Relaxed structures from a DFT study of these cases:
- MoOCl4 adsorbed on a full inhibitor layer of (dimethylamino)trimethylsilane (bound by SiMe3(NMe2) → SiC5H14N* + ½ H2; 2.0 per nm²) on bare W(110)
- the reaction MoOCl4 → MoOCl3* + Cl* at a full inhibitor layer of (dimethylamino)trimethylsilane (bound by SiMe3(NMe2) → SiC5H14N* + ½ H2; 2.0 per nm²) on bare W(110)
- MoOCl4 adsorbed on a full inhibitor layer of (dimethylamino)trimethylsilane (bound by SiMe3(NMe2) → SiC5H14N* + ½ H2; 2.0 per nm²), less one molecule per cell, on bare W(110)
- the reaction MoOCl4 → MoOCl3* + Cl* at a full inhibitor layer of (dimethylamino)trimethylsilane (bound by SiMe3(NMe2) → SiC5H14N* + ½ H2; 2.0 per nm²), less one molecule per cell, on bare W(110)

They can include metastable forms and reference structures, such as a clean host or a free molecule. Learned potentials proposed many of the starting structures, and made any amorphous part.

A slab (C10Cl4H28MoN2OSi2W84), relaxed in r2SCAN+rVV10 with the first 42 atoms held:
132
Lattice="12.9382 0 0 -5.9863 11.47 0 0 0 25" pbc="T T F"
W 3.862 0.273 6
W 11.586 0.819 6
W 6.373 1.365 6
W 1.159 1.912 6
W 8.883 2.458 6
W 3.669 3.004 6
W -1.545 3.55 6
W 6.179 4.096 6
W 0.965 4.643 6
W 8.69 5.189 6
W 3.476 5.735 6
W -1.738 6.281 6
W 5.986 6.827 6
W 0.772 7.374 6
W 8.497 7.92 6
W 3.283 8.466 6
W -1.931 9.012 6
W 5.793 9.558 6
W 0.579 10.104 6
W -4.635 10.651 6
W 3.09 11.197 6
W 0 0 8.235
W 7.724 0.546 8.235
W 2.51 1.092 8.235
W 10.235 1.639 8.235
W 5.021 2.185 8.235
W -0.193 2.731 8.235
W 7.531 3.277 8.235
W 2.317 3.823 8.235
W 10.042 4.37 8.235
W 4.828 4.916 8.235
W -0.386 5.462 8.235
W 7.338 6.008 8.235
W 2.124 6.554 8.235
W -3.09 7.101 8.235
W 4.635 7.647 8.235
W -0.579 8.193 8.235
W 7.145 8.739 8.235
W 1.931 9.285 8.235
W -3.283 9.832 8.235
W 4.441 10.378 8.235
W -0.772 10.924 8.235
W -1.567 3.563 10.443
W 3.872 0.27 10.461
W 11.593 0.829 10.491
W 6.371 1.377 10.454
W 1.16 1.906 10.491
W 8.877 2.466 10.489
W 3.656 2.984 10.483
W 6.172 4.112 10.477
W 0.951 4.621 10.492
W 8.665 5.186 10.469
W 3.464 5.711 10.476
W -1.751 6.269 10.472
W 5.976 6.828 10.47
W 0.786 7.39 10.469
W 8.486 7.907 10.482
W 3.28 8.465 10.473
W -1.933 9.012 10.457
W 5.812 9.56 10.458
W 0.585 10.109 10.487
W -4.625 10.671 10.476
W 3.08 11.182 10.475
W 10.215 1.584 12.611
W 5.083 2.169 12.599
W 4.82 4.907 12.607
W -0.377 5.521 12.62
W 2.125 6.549 12.597
W -3.113 7.087 12.607
W 4.607 7.654 12.604
W -0.592 8.196 12.607
W 7.133 8.746 12.594
W -3.268 9.799 12.594
W 4.413 10.335 12.591
W -0.73 10.906 12.589
W 7.746 0.492 12.663
W 2.577 1.059 12.718
W -0.245 2.716 12.723
W 7.564 3.261 12.658
W 9.993 4.369 12.735
W 7.321 6.027 12.745
W 0.051 0.021 12.766
W 2.312 3.783 12.772
W 1.878 9.21 12.83
O -1.197 4.231 13.86
C 9.388 0.236 14.318
H 4.117 10.816 14.522
C 8.967 3.696 14.624
H 7.959 3.173 14.714
H 9.963 1.037 14.844
Mo 0.851 1.918 14.889
Cl 2.962 0.763 15.126
H 9.632 2.988 15.138
H 5.148 5.804 15.141
N 7.253 6.039 15.122
H -2.612 7.085 15.081
Cl 2.139 3.991 15.237
N 1.94 9.297 15.194
Cl 6.821 11.159 15.217
H 6.297 7.915 15.309
H 8.068 7.997 15.317
H 5.745 0.205 15.386
H 6.049 4.294 15.38
H 2.864 7.412 15.435
H 3.992 8.774 15.442
H -0.184 9.345 15.382
C 6.032 5.357 15.623
H 0.555 7.746 15.566
Si 2.198 11.054 15.637
Si 8.744 5.176 15.73
C 7.21 7.421 15.662
C 3.009 8.44 15.779
C 0.669 8.808 15.798
C -2.771 6.368 15.9
H 6.72 1.515 16.01
H -1.853 5.776 15.977
C 6.574 0.432 16.054
Cl -0.71 2.685 16.473
H 5.931 5.483 16.707
H -2.887 6.954 16.817
H 7.195 7.412 16.761
H 2.968 8.463 16.873
H 0.687 8.931 16.889
H 6.291 0.169 17.079
H 4.21 10.762 17.118
C 3.193 11.144 17.223
H 9.264 0.73 17.501
H 7.652 3.776 17.51
C 8.413 4.558 17.471
H 9.346 4.129 17.848
H 2.705 10.628 18.054
H 8.12 5.354 18.161

A slab (C10Cl4H28MoN2OSi2W84), relaxed in r2SCAN+rVV10 with the first 42 atoms held:
132
Lattice="12.9382 0 0 -5.9863 11.47 0 0 0 25" pbc="T T F"
W 3.862 0.273 6
W 11.586 0.819 6
W 6.373 1.365 6
W 1.159 1.912 6
W 8.883 2.458 6
W 3.669 3.004 6
W -1.545 3.55 6
W 6.179 4.096 6
W 0.965 4.643 6
W 8.69 5.189 6
W 3.476 5.735 6
W -1.738 6.281 6
W 5.986 6.827 6
W 0.772 7.374 6
W 8.497 7.92 6
W 3.283 8.466 6
W -1.931 9.012 6
W 5.793 9.558 6
W 0.579 10.104 6
W -4.635 10.651 6
W 3.09 11.197 6
W 0 0 8.235
W 7.724 0.546 8.235
W 2.51 1.092 8.235
W 10.235 1.639 8.235
W 5.021 2.185 8.235
W -0.193 2.731 8.235
W 7.531 3.277 8.235
W 2.317 3.823 8.235
W 10.042 4.37 8.235
W 4.828 4.916 8.235
W -0.386 5.462 8.235
W 7.338 6.008 8.235
W 2.124 6.554 8.235
W -3.09 7.101 8.235
W 4.635 7.647 8.235
W -0.579 8.193 8.235
W 7.145 8.739 8.235
W 1.931 9.285 8.235
W -3.283 9.832 8.235
W 4.441 10.378 8.235
W -0.772 10.924 8.235
W -1.563 3.57 10.448
W 3.885 0.258 10.459
W 11.581 0.838 10.472
W 6.369 1.374 10.465
W 1.155 1.9 10.505
W 8.88 2.47 10.491
W 3.663 2.989 10.472
W 6.177 4.111 10.475
W 0.948 4.625 10.482
W 8.67 5.181 10.481
W 3.463 5.717 10.472
W -1.756 6.263 10.478
W 5.976 6.827 10.459
W 0.785 7.389 10.475
W 8.487 7.902 10.469
W 3.286 8.471 10.469
W -1.922 9.016 10.463
W 5.816 9.572 10.46
W 0.601 10.11 10.482
W -4.619 10.657 10.467
W 3.076 11.183 10.473
W 10.231 1.617 12.602
W 5.087 2.204 12.609
W 4.821 4.914 12.605
W -0.365 5.546 12.618
W 2.128 6.546 12.604
W -3.11 7.101 12.605
W 4.594 7.661 12.587
W -0.595 8.185 12.591
W 7.128 8.749 12.598
W -3.311 9.763 12.613
W 4.42 10.342 12.607
W -0.737 10.954 12.635
W 7.75 0.498 12.673
W 2.579 1.112 12.661
W -0.256 2.742 12.704
W 7.558 3.257 12.662
W 7.302 6.062 12.726
W 2.321 3.766 12.78
W 9.965 4.351 12.791
W 1.881 9.219 12.819
W -5.97 11.468 12.866
C 9.42 0.249 14.312
H 4.222 10.869 14.504
Cl -1.143 4.404 14.595
Cl -2.422 10.922 14.597
O 0.246 0.094 14.738
Mo 1.016 1.867 14.695
H 7.751 3.334 14.724
C 8.786 3.815 14.681
H 9.984 1.092 14.795
H 4.971 5.849 14.972
N 7.069 6.13 15.091
H 9.382 3.067 15.22
Cl 2.34 3.925 15.239
H -2.707 7.107 15.158
H 6.056 7.983 15.195
H 7.824 8.117 15.243
N 1.908 9.316 15.191
H 5.89 4.365 15.337
H 2.606 7.332 15.417
H 3.881 8.561 15.431
H -0.19 9.625 15.408
H 6.027 0.609 15.506
C 5.834 5.437 15.529
H 0.333 7.929 15.456
C 6.971 7.525 15.585
Si 2.334 11.031 15.689
Si 8.528 5.296 15.786
C 2.87 8.335 15.767
C 0.583 8.949 15.766
C -3.065 6.566 16.047
C 6.841 0.558 16.225
H 7.197 1.58 16.393
H -2.194 6.08 16.491
H 5.642 5.601 16.596
H 6.931 7.557 16.683
H -3.422 7.314 16.76
H 2.832 8.349 16.861
H 0.617 8.982 16.863
Cl 0.255 2.079 16.968
H 4.406 10.475 16.998
H 6.464 0.18 17.18
C 3.446 10.956 17.193
H 9.653 0.514 17.498
H 7.334 3.924 17.523
C 8.11 4.691 17.513
H 9.013 4.251 17.948
H 2.973 10.459 18.043
H 7.796 5.5 18.178

A slab (C10Cl4H28MoN2OSi2W84), relaxed in r2SCAN+rVV10 with the first 42 atoms held:
132
Lattice="12.9382 0 0 -5.9863 11.47 0 0 0 25" pbc="T T F"
W 3.862 0.273 6
W 11.586 0.819 6
W 6.373 1.365 6
W 1.159 1.912 6
W 8.883 2.458 6
W 3.669 3.004 6
W -1.545 3.55 6
W 6.179 4.096 6
W 0.965 4.643 6
W 8.69 5.189 6
W 3.476 5.735 6
W -1.738 6.281 6
W 5.986 6.827 6
W 0.772 7.374 6
W 8.497 7.92 6
W 3.283 8.466 6
W -1.931 9.012 6
W 5.793 9.558 6
W 0.579 10.104 6
W -4.635 10.651 6
W 3.09 11.197 6
W 0 0 8.235
W 7.724 0.546 8.235
W 2.51 1.092 8.235
W 10.235 1.639 8.235
W 5.021 2.185 8.235
W -0.193 2.731 8.235
W 7.531 3.277 8.235
W 2.317 3.823 8.235
W 10.042 4.37 8.235
W 4.828 4.916 8.235
W -0.386 5.462 8.235
W 7.338 6.008 8.235
W 2.124 6.554 8.235
W -3.09 7.101 8.235
W 4.635 7.647 8.235
W -0.579 8.193 8.235
W 7.145 8.739 8.235
W 1.931 9.285 8.235
W -3.283 9.832 8.235
W 4.441 10.378 8.235
W -0.772 10.924 8.235
W 3.895 0.249 10.436
W 6.374 1.39 10.447
W 5.801 9.562 10.448
W 11.589 0.835 10.496
W 1.166 1.92 10.484
W 8.877 2.465 10.478
W 3.672 2.992 10.489
W -1.549 3.561 10.468
W 6.181 4.112 10.485
W 0.952 4.622 10.505
W 8.682 5.19 10.487
W 3.462 5.721 10.48
W -1.751 6.268 10.464
W 5.98 6.833 10.463
W 0.78 7.375 10.492
W 8.493 7.913 10.476
W 3.278 8.473 10.475
W -1.929 8.998 10.459
W 0.594 10.105 10.485
W -4.627 10.644 10.459
W 3.079 11.191 10.474
W 2.562 1.008 12.556
W 10.207 1.633 12.602
W 4.849 4.984 12.595
W -0.42 5.435 12.648
W 2.173 6.579 12.637
W -3.096 7.104 12.618
W 4.599 7.676 12.602
W -0.597 8.203 12.601
W 7.117 8.797 12.593
W 4.429 10.367 12.637
W -0.717 10.925 12.561
W 0.015 0.033 12.682
W 7.737 0.519 12.652
W 5.023 2.22 12.683
W 7.521 3.258 12.65
W 9.994 4.403 12.688
W -3.307 9.79 12.676
W -0.275 2.697 12.778
W 2.276 3.763 12.795
W 7.317 6.083 12.753
W 1.879 9.231 12.823
O 3.366 2.324 14.006
C 9.354 0.3 14.316
C 8.938 3.783 14.603
Cl 1.326 5.413 14.633
H 4.099 10.893 14.551
Mo 1.409 1.744 14.698
H 7.889 3.334 14.688
H 9.909 1.113 14.838
Cl -3.202 11.004 14.882
H 9.524 3.026 15.139
H 5.127 5.867 15.129
N 7.231 6.113 15.115
H -2.685 7.226 15.108
N 1.877 9.388 15.194
H 5.66 0.366 15.344
Cl -0.634 2.849 15.263
H 6.251 7.976 15.319
H 8.02 8.085 15.302
H -0.25 9.476 15.322
H 6.037 4.36 15.373
H 2.819 7.522 15.52
H 0.451 7.855 15.505
H 3.922 8.899 15.533
C 6.012 5.423 15.613
Si 2.116 11.15 15.612
Si 8.728 5.259 15.718
C 7.175 7.495 15.659
C 0.579 8.912 15.749
C 2.933 8.557 15.841
C -2.82 6.489 15.914
C 6.5 0.552 16.013
H 6.682 1.631 15.989
H -1.875 5.941 15.989
H 5.909 5.55 16.697
H -2.967 7.052 16.841
H 7.178 7.483 16.757
H 0.563 9.018 16.842
H 2.848 8.609 16.931
H 6.202 0.287 17.034
Cl 1.891 1.841 17.03
H 4.097 10.888 17.156
C 3.077 11.271 17.221
H 9.129 0.861 17.485
H 7.644 3.839 17.489
C 8.395 4.632 17.456
H 9.328 4.216 17.85
H 2.57 10.769 18.049
H 8.085 5.424 18.143

A slab (C10Cl4H28MoN2OSi2W84, net moment 1.2 μB), relaxed in r2SCAN+rVV10 with the first 42 atoms held:
132
Lattice="12.9382 0 0 -5.9863 11.47 0 0 0 25" pbc="T T F"
W 3.862 0.273 6
W 11.586 0.819 6
W 6.373 1.365 6
W 1.159 1.912 6
W 8.883 2.458 6
W 3.669 3.004 6
W -1.545 3.55 6
W 6.179 4.096 6
W 0.965 4.643 6
W 8.69 5.189 6
W 3.476 5.735 6
W -1.738 6.281 6
W 5.986 6.827 6
W 0.772 7.374 6
W 8.497 7.92 6
W 3.283 8.466 6
W -1.931 9.012 6
W 5.793 9.558 6
W 0.579 10.104 6
W -4.635 10.651 6
W 3.09 11.197 6
W 0 0 8.235
W 7.724 0.546 8.235
W 2.51 1.092 8.235
W 10.235 1.639 8.235
W 5.021 2.185 8.235
W -0.193 2.731 8.235
W 7.531 3.277 8.235
W 2.317 3.823 8.235
W 10.042 4.37 8.235
W 4.828 4.916 8.235
W -0.386 5.462 8.235
W 7.338 6.008 8.235
W 2.124 6.554 8.235
W -3.09 7.101 8.235
W 4.635 7.647 8.235
W -0.579 8.193 8.235
W 7.145 8.739 8.235
W 1.931 9.285 8.235
W -3.283 9.832 8.235
W 4.441 10.378 8.235
W -0.772 10.924 8.235
W 3.875 0.249 10.454
W 11.574 0.834 10.476
W 6.371 1.378 10.455
W 1.142 1.91 10.493
W 8.88 2.464 10.486
W 3.673 3.009 10.464
W -1.546 3.565 10.459
W 6.186 4.124 10.469
W 0.956 4.634 10.477
W 8.685 5.198 10.486
W 3.469 5.724 10.472
W -1.745 6.27 10.465
W 5.99 6.84 10.478
W 0.776 7.381 10.483
W 8.501 7.923 10.506
W 3.275 8.459 10.463
W -1.936 9.004 10.473
W 5.807 9.559 10.461
W 0.584 10.103 10.481
W -4.624 10.656 10.487
W 3.068 11.179 10.461
W 2.596 1.067 12.601
W 10.194 1.637 12.578
W 5.105 2.205 12.603
W 7.552 3.265 12.638
W 4.84 4.938 12.609
W -0.39 5.422 12.627
W 2.134 6.521 12.619
W -3.091 7.071 12.624
W 4.591 7.653 12.61
W -0.591 8.164 12.598
W 4.356 10.346 12.561
W -0.729 10.907 12.582
W 12.928 0.004 12.715
W 7.735 0.497 12.657
W -0.193 2.744 12.724
W 2.339 3.836 12.676
W 10.022 4.381 12.7
W 7.094 8.737 12.656
W 7.326 6.056 12.787
W 1.881 9.209 12.807
W -3.254 9.843 12.79
C 9.362 0.242 14.304
O -0.092 1.511 14.254
H 4.072 10.815 14.506
H 8.03 3.096 14.647
C 9.047 3.618 14.577
Cl 3.116 2.265 14.743
Mo 1.504 0.278 14.839
H 9.938 1.032 14.833
Cl 6.652 10.075 14.887
H 9.671 2.875 15.091
H 5.137 5.441 15.151
N 7.222 5.807 15.179
H -2.734 7.06 15.192
N 1.921 9.287 15.164
H 6.126 3.971 15.283
H -0.205 9.351 15.335
Cl -2.905 9.936 15.297
H 5.699 0.196 15.416
H 2.832 7.396 15.414
H 3.968 8.753 15.431
H 0.52 7.741 15.498
C 6.046 5.009 15.605
H 6.127 7.551 15.61
H 7.883 7.786 15.576
Si 2.171 11.042 15.619
C 0.639 8.799 15.746
Si 8.766 5.033 15.75
C 2.98 8.424 15.757
C 7.087 7.109 15.876
H 6.699 1.498 16.026
H -1.872 5.789 16.04
C -2.833 6.308 15.983
C 6.551 0.414 16.06
H 5.921 5.047 16.694
H 0.642 8.907 16.839
H -2.991 6.846 16.923
H 2.932 8.449 16.851
H 7.117 6.97 16.965
H 6.299 0.141 17.089
Cl 1.065 0.869 17.13
H 4.195 10.726 17.079
C 3.18 11.111 17.197
H 9.254 0.689 17.5
H 7.753 3.487 17.457
C 8.472 4.309 17.457
H 9.423 3.913 17.824
H 2.7 10.579 18.023
H 8.137 5.052 18.185

A slab (C10Cl4H28MoN2OSi2W84, net moment 0.9 μB), relaxed in r2SCAN+rVV10 with the first 42 atoms held:
132
Lattice="12.9382 0 0 -5.9863 11.47 0 0 0 25" pbc="T T F"
W 3.862 0.273 6
W 11.586 0.819 6
W 6.373 1.365 6
W 1.159 1.912 6
W 8.883 2.458 6
W 3.669 3.004 6
W -1.545 3.55 6
W 6.179 4.096 6
W 0.965 4.643 6
W 8.69 5.189 6
W 3.476 5.735 6
W -1.738 6.281 6
W 5.986 6.827 6
W 0.772 7.374 6
W 8.497 7.92 6
W 3.283 8.466 6
W -1.931 9.012 6
W 5.793 9.558 6
W 0.579 10.104 6
W -4.635 10.651 6
W 3.09 11.197 6
W 0 0 8.235
W 7.724 0.546 8.235
W 2.51 1.092 8.235
W 10.235 1.639 8.235
W 5.021 2.185 8.235
W -0.193 2.731 8.235
W 7.531 3.277 8.235
W 2.317 3.823 8.235
W 10.042 4.37 8.235
W 4.828 4.916 8.235
W -0.386 5.462 8.235
W 7.338 6.008 8.235
W 2.124 6.554 8.235
W -3.09 7.101 8.235
W 4.635 7.647 8.235
W -0.579 8.193 8.235
W 7.145 8.739 8.235
W 1.931 9.285 8.235
W -3.283 9.832 8.235
W 4.441 10.378 8.235
W -0.772 10.924 8.235
W -1.564 3.561 10.447
W 3.871 0.271 10.459
W 11.592 0.827 10.488
W 6.37 1.378 10.455
W 1.159 1.905 10.493
W 8.877 2.466 10.489
W 3.655 2.985 10.483
W 6.173 4.112 10.477
W 0.953 4.622 10.491
W 8.665 5.185 10.471
W 3.464 5.712 10.475
W -1.751 6.267 10.473
W 5.976 6.828 10.468
W 0.785 7.392 10.469
W 8.485 7.906 10.482
W 3.281 8.466 10.471
W -1.933 9.012 10.456
W 5.812 9.561 10.458
W 0.585 10.11 10.485
W -4.625 10.672 10.475
W 3.078 11.183 10.475
W 10.219 1.585 12.61
W 5.08 2.171 12.599
W 4.82 4.909 12.606
W -0.375 5.52 12.619
W 2.125 6.554 12.596
W -3.112 7.088 12.607
W 4.607 7.655 12.604
W -0.597 8.197 12.605
W 7.132 8.744 12.591
W -3.269 9.802 12.591
W 4.408 10.334 12.591
W -0.735 10.91 12.588
W 7.747 0.494 12.664
W 2.576 1.057 12.72
W -0.242 2.713 12.72
W 7.565 3.259 12.661
W 9.997 4.365 12.74
W 7.322 6.029 12.746
W 0.044 0.021 12.767
W 2.312 3.801 12.768
W 1.871 9.216 12.828
O -1.188 4.234 13.863
C 9.399 0.23 14.316
H 4.138 10.812 14.514
C 8.963 3.701 14.626
H 7.951 3.184 14.715
H 9.983 1.036 14.83
Mo 0.843 1.934 14.941
Cl 2.98 0.834 15.131
H 9.622 2.99 15.143
H 5.146 5.806 15.14
N 7.25 6.043 15.12
H -2.615 7.096 15.077
Cl 2.127 4.01 15.247
N 1.888 9.314 15.192
Cl 6.841 11.159 15.223
H 6.286 7.915 15.314
H 8.058 8.004 15.308
H 5.87 0.475 15.417
H 6.049 4.296 15.378
H 2.656 7.361 15.446
H 3.889 8.629 15.442
H -0.227 9.535 15.374
H 0.371 7.873 15.504
C 6.031 5.359 15.621
Si 8.743 5.184 15.729
C 7.204 7.425 15.66
Si 2.245 11.05 15.659
C 2.884 8.377 15.783
C 0.575 8.914 15.772
C -2.773 6.378 15.896
H -1.854 5.787 15.972
C 6.687 0.513 16.136
H 6.962 1.565 16.26
Cl -0.773 2.663 16.487
H 5.929 5.484 16.705
H -2.889 6.963 16.813
H 7.199 7.417 16.759
H 2.844 8.408 16.877
H 0.597 8.995 16.868
H 6.333 0.147 17.105
H 4.258 10.572 17.086
C 3.285 11.049 17.216
H 9.465 0.622 17.488
H 7.645 3.803 17.52
C 8.415 4.576 17.473
H 9.346 4.138 17.846
H 2.774 10.579 18.06
H 8.135 5.378 18.162

A slab (C10Cl4H28MoN2OSi2W84), relaxed in r2SCAN+rVV10 with the first 42 atoms held:
132
Lattice="12.9382 0 0 -5.9863 11.47 0 0 0 25" pbc="T T F"
W 3.862 0.273 6
W 11.586 0.819 6
W 6.373 1.365 6
W 1.159 1.912 6
W 8.883 2.458 6
W 3.669 3.004 6
W -1.545 3.55 6
W 6.179 4.096 6
W 0.965 4.643 6
W 8.69 5.189 6
W 3.476 5.735 6
W -1.738 6.281 6
W 5.986 6.827 6
W 0.772 7.374 6
W 8.497 7.92 6
W 3.283 8.466 6
W -1.931 9.012 6
W 5.793 9.558 6
W 0.579 10.104 6
W -4.635 10.651 6
W 3.09 11.197 6
W 0 0 8.235
W 7.724 0.546 8.235
W 2.51 1.092 8.235
W 10.235 1.639 8.235
W 5.021 2.185 8.235
W -0.193 2.731 8.235
W 7.531 3.277 8.235
W 2.317 3.823 8.235
W 10.042 4.37 8.235
W 4.828 4.916 8.235
W -0.386 5.462 8.235
W 7.338 6.008 8.235
W 2.124 6.554 8.235
W -3.09 7.101 8.235
W 4.635 7.647 8.235
W -0.579 8.193 8.235
W 7.145 8.739 8.235
W 1.931 9.285 8.235
W -3.283 9.832 8.235
W 4.441 10.378 8.235
W -0.772 10.924 8.235
W -1.566 3.573 10.418
W 3.868 0.27 10.465
W 11.578 0.812 10.464
W 6.368 1.381 10.461
W 1.164 1.897 10.477
W 8.876 2.458 10.474
W 3.663 2.999 10.478
W 6.185 4.116 10.478
W 0.957 4.649 10.495
W 8.677 5.19 10.485
W 3.47 5.723 10.487
W -1.74 6.279 10.467
W 5.982 6.827 10.473
W 0.777 7.385 10.49
W 8.492 7.906 10.48
W 3.278 8.468 10.478
W -1.926 9.016 10.465
W 5.817 9.567 10.468
W 0.584 10.11 10.494
W -4.618 10.667 10.482
W 3.075 11.182 10.475
W -0.27 2.684 12.549
W 10.23 1.641 12.603
W 5.071 2.187 12.594
W 4.796 4.94 12.627
W -3.066 7.076 12.604
W 4.645 7.701 12.6
W -0.57 8.164 12.618
W 7.158 8.752 12.611
W -3.253 9.801 12.593
W 4.42 10.369 12.605
W -0.724 10.913 12.6
W 7.762 0.517 12.658
W 2.572 1.066 12.723
W 7.545 3.265 12.658
W 2.255 3.768 12.75
W 9.992 4.378 12.674
W -0.388 5.439 12.683
W 2.186 6.616 12.655
W 0.058 0.016 12.81
W 7.318 6.065 12.771
W 1.9 9.231 12.841
O 0.493 4.015 13.952
C 9.406 0.306 14.314
H 4.149 10.897 14.527
C 8.977 3.761 14.594
Cl 3.09 5.117 14.64
Mo 0.682 1.966 14.725
H 7.898 3.397 14.704
H 9.975 1.111 14.835
H 9.537 2.982 15.125
H -2.38 7.102 15.075
Cl 2.972 1.263 15.179
N 7.438 6.199 15.161
N 1.972 9.402 15.222
H 5.747 0.319 15.344
H 6.63 8.147 15.289
H 8.406 8.1 15.26
Cl 7.068 11.105 15.298
H 5.357 6.227 15.448
H -0.151 9.426 15.405
H 6.055 4.606 15.491
H 2.933 7.552 15.537
H 4.037 8.933 15.485
C 7.517 7.601 15.641
H 0.602 7.836 15.598
Si 2.202 11.165 15.639
Si 8.897 5.249 15.712
C 6.212 5.643 15.789
C 3.061 8.592 15.835
C 0.706 8.9 15.826
C -2.569 6.383 15.885
C 6.567 0.536 16.029
H 6.717 1.619 16.005
H -1.672 5.761 15.965
Cl -0.931 2.656 16.32
H 7.52 7.642 16.739
H -2.675 6.957 16.812
H 6.272 5.71 16.881
H 3.023 8.657 16.928
H 0.72 9.029 16.917
H 6.265 0.258 17.045
H 4.202 10.944 17.149
C 3.177 11.31 17.233
H 9.227 0.904 17.483
H 7.811 3.866 17.512
C 8.603 4.615 17.455
H 9.533 4.137 17.781
H 2.688 10.808 18.072
H 8.377 5.409 18.171

A slab (C10Cl4H28MoN2OSi2W84, net moment 0.8 μB), relaxed in r2SCAN+rVV10 with the first 42 atoms held:
132
Lattice="12.9382 0 0 -5.9863 11.47 0 0 0 25" pbc="T T F"
W 3.862 0.273 6
W 11.586 0.819 6
W 6.373 1.365 6
W 1.159 1.912 6
W 8.883 2.458 6
W 3.669 3.004 6
W -1.545 3.55 6
W 6.179 4.096 6
W 0.965 4.643 6
W 8.69 5.189 6
W 3.476 5.735 6
W -1.738 6.281 6
W 5.986 6.827 6
W 0.772 7.374 6
W 8.497 7.92 6
W 3.283 8.466 6
W -1.931 9.012 6
W 5.793 9.558 6
W 0.579 10.104 6
W -4.635 10.651 6
W 3.09 11.197 6
W 0 0 8.235
W 7.724 0.546 8.235
W 2.51 1.092 8.235
W 10.235 1.639 8.235
W 5.021 2.185 8.235
W -0.193 2.731 8.235
W 7.531 3.277 8.235
W 2.317 3.823 8.235
W 10.042 4.37 8.235
W 4.828 4.916 8.235
W -0.386 5.462 8.235
W 7.338 6.008 8.235
W 2.124 6.554 8.235
W -3.09 7.101 8.235
W 4.635 7.647 8.235
W -0.579 8.193 8.235
W 7.145 8.739 8.235
W 1.931 9.285 8.235
W -3.283 9.832 8.235
W 4.441 10.378 8.235
W -0.772 10.924 8.235
W -1.564 3.573 10.422
W 3.867 0.27 10.466
W 11.58 0.811 10.468
W 6.367 1.38 10.46
W 1.166 1.898 10.478
W 8.878 2.458 10.475
W 3.663 2.998 10.478
W 6.187 4.117 10.477
W 0.957 4.646 10.497
W 8.678 5.19 10.485
W 3.472 5.723 10.485
W -1.742 6.279 10.466
W 5.981 6.827 10.471
W 0.776 7.384 10.491
W 8.491 7.908 10.479
W 3.277 8.468 10.477
W -1.926 9.018 10.464
W 5.815 9.564 10.465
W 0.583 10.111 10.494
W -4.619 10.67 10.484
W 3.073 11.182 10.475
W 10.232 1.642 12.603
W 5.072 2.185 12.59
W -0.267 2.679 12.564
W 4.799 4.942 12.627
W -3.067 7.076 12.603
W 4.647 7.701 12.601
W -0.57 8.168 12.616
W 7.156 8.754 12.607
W -3.253 9.805 12.594
W 4.417 10.368 12.6
W -0.727 10.912 12.607
W 7.76 0.517 12.658
W 2.571 1.074 12.74
W 7.545 3.267 12.658
W 2.262 3.771 12.74
W 9.99 4.379 12.682
W -0.393 5.437 12.686
W 2.187 6.619 12.652
W 0.054 0.01 12.793
W 7.317 6.067 12.772
W 1.901 9.23 12.846
O 0.498 4.027 13.958
C 9.397 0.306 14.311
H 4.136 10.897 14.525
C 8.966 3.772 14.601
Cl 3.094 5.111 14.638
H 7.888 3.409 14.711
H 9.968 1.114 14.829
Mo 0.652 2.002 14.782
H 9.527 2.995 15.133
H -2.39 7.118 15.079
Cl 2.919 1.25 15.195
N 7.433 6.219 15.159
N 1.99 9.39 15.22
H 5.711 0.234 15.33
H 8.413 8.114 15.252
H 6.637 8.173 15.274
Cl 6.957 11.162 15.295
H 5.352 6.261 15.441
H -0.131 9.365 15.422
H 6.041 4.636 15.492
H 2.987 7.559 15.53
H 4.067 8.958 15.467
C 7.519 7.623 15.633
H 0.661 7.794 15.612
Si 2.187 11.158 15.628
Si 8.889 5.264 15.714
C 6.203 5.673 15.787
C 3.1 8.601 15.825
C 0.741 8.86 15.836
H 6.643 1.582 15.939
H -1.676 5.766 15.948
C -2.572 6.392 15.884
C 6.529 0.496 16.001
Cl -0.957 2.722 16.366
H 7.517 7.668 16.73
H -2.666 6.957 16.818
H 6.262 5.744 16.879
H 3.068 8.669 16.918
H 0.764 8.993 16.926
H 6.243 0.242 17.028
H 4.174 10.972 17.157
C 3.144 11.327 17.23
H 9.18 0.924 17.473
H 7.787 3.898 17.517
C 8.586 4.64 17.459
H 9.511 4.156 17.791
H 2.654 10.825 18.068
H 8.364 5.44 18.17
